Relaxed surfaces of Ir7N2 (P-3m1)

Miller indices refer to the conventional cell with roughly a = 2.8 Å, c = 17.5 Å. A slab's termination, or an adsorbate's site, needn't be the most stable one. Unless it was free, the lattice is the bulk crystal's, which may come from another functional.

A (0001) slab (Ir7N2), relaxed in RPBE:
9
Lattice="2.7903 0 0 -1.3951 2.4164 0 0 0 29.644" pbc="T T F"
Ir 0 1.611 7.159
N 1.395 0.805 8.392
Ir 1.395 0.805 10.348
Ir 0 1.611 12.599
Ir 0 0 14.822
Ir 1.395 0.805 17.045
Ir 0 1.611 19.296
N 0 1.611 21.252
Ir 1.395 0.805 22.485

A (0001) slab with H added as an adsorbate (HIr28N8), relaxed in RPBE with the first 24 atoms held:
37
Lattice="5.5805 0 0 -2.7903 4.8329 0 0 0 29.644" pbc="T T F"
Ir 0 1.611 5.909
Ir 2.79 1.611 5.909
Ir -1.395 4.027 5.909
Ir 1.395 4.027 5.909
N 1.395 0.805 7.142
N 4.185 0.805 7.142
N 0 3.222 7.142
N 2.79 3.222 7.142
Ir 1.395 0.805 9.098
Ir 4.185 0.805 9.098
Ir 0 3.222 9.098
Ir 2.79 3.222 9.098
Ir 0 1.611 11.349
Ir 2.79 1.611 11.349
Ir -1.395 4.027 11.349
Ir 1.395 4.027 11.349
Ir 0 0 13.572
Ir 2.79 0 13.572
Ir -1.395 2.416 13.572
Ir 1.395 2.416 13.572
Ir 1.395 0.805 15.795
Ir 4.185 0.805 15.795
Ir 0 3.222 15.795
Ir 2.79 3.222 15.795
Ir -0.001 1.61 18.034
Ir 2.784 1.61 18.034
Ir -1.399 4.031 18.034
Ir 1.392 4.028 18.036
N 0.008 1.603 20.016
N 2.769 1.603 20.016
N -1.402 4.045 20.015
N 1.389 4.028 19.987
Ir 4.178 0.814 21.211
Ir -0.014 3.219 21.208
Ir 2.79 3.218 21.21
Ir 1.388 0.806 21.307
H 1.389 0.804 22.928

A (0001) slab with H added as an adsorbate (HIr28N8), relaxed in RPBE with the first 24 atoms held:
37
Lattice="5.5805 0 0 -2.7903 4.8329 0 0 0 29.644" pbc="T T F"
Ir 0 1.611 5.909
Ir 2.79 1.611 5.909
Ir -1.395 4.027 5.909
Ir 1.395 4.027 5.909
N 1.395 0.805 7.142
N 4.185 0.805 7.142
N 0 3.222 7.142
N 2.79 3.222 7.142
Ir 1.395 0.805 9.098
Ir 4.185 0.805 9.098
Ir 0 3.222 9.098
Ir 2.79 3.222 9.098
Ir 0 1.611 11.349
Ir 2.79 1.611 11.349
Ir -1.395 4.027 11.349
Ir 1.395 4.027 11.349
Ir 0 0 13.572
Ir 2.79 0 13.572
Ir -1.395 2.416 13.572
Ir 1.395 2.416 13.572
Ir 1.395 0.805 15.795
Ir 4.185 0.805 15.795
Ir 0 3.222 15.795
Ir 2.79 3.222 15.795
Ir 0.004 1.614 18.041
Ir 2.795 1.609 18.028
Ir -1.388 4.032 18.028
Ir 1.396 4.032 18.028
N 2.794 1.599 19.985
N -1.378 4.037 19.984
N 1.387 4.037 19.985
N 0.004 1.613 20.116
Ir 2.795 3.224 21.079
Ir 1.41 0.802 21.269
Ir 4.181 0.803 21.27
Ir 0.004 3.236 21.269
H 2.798 0.004 22.431
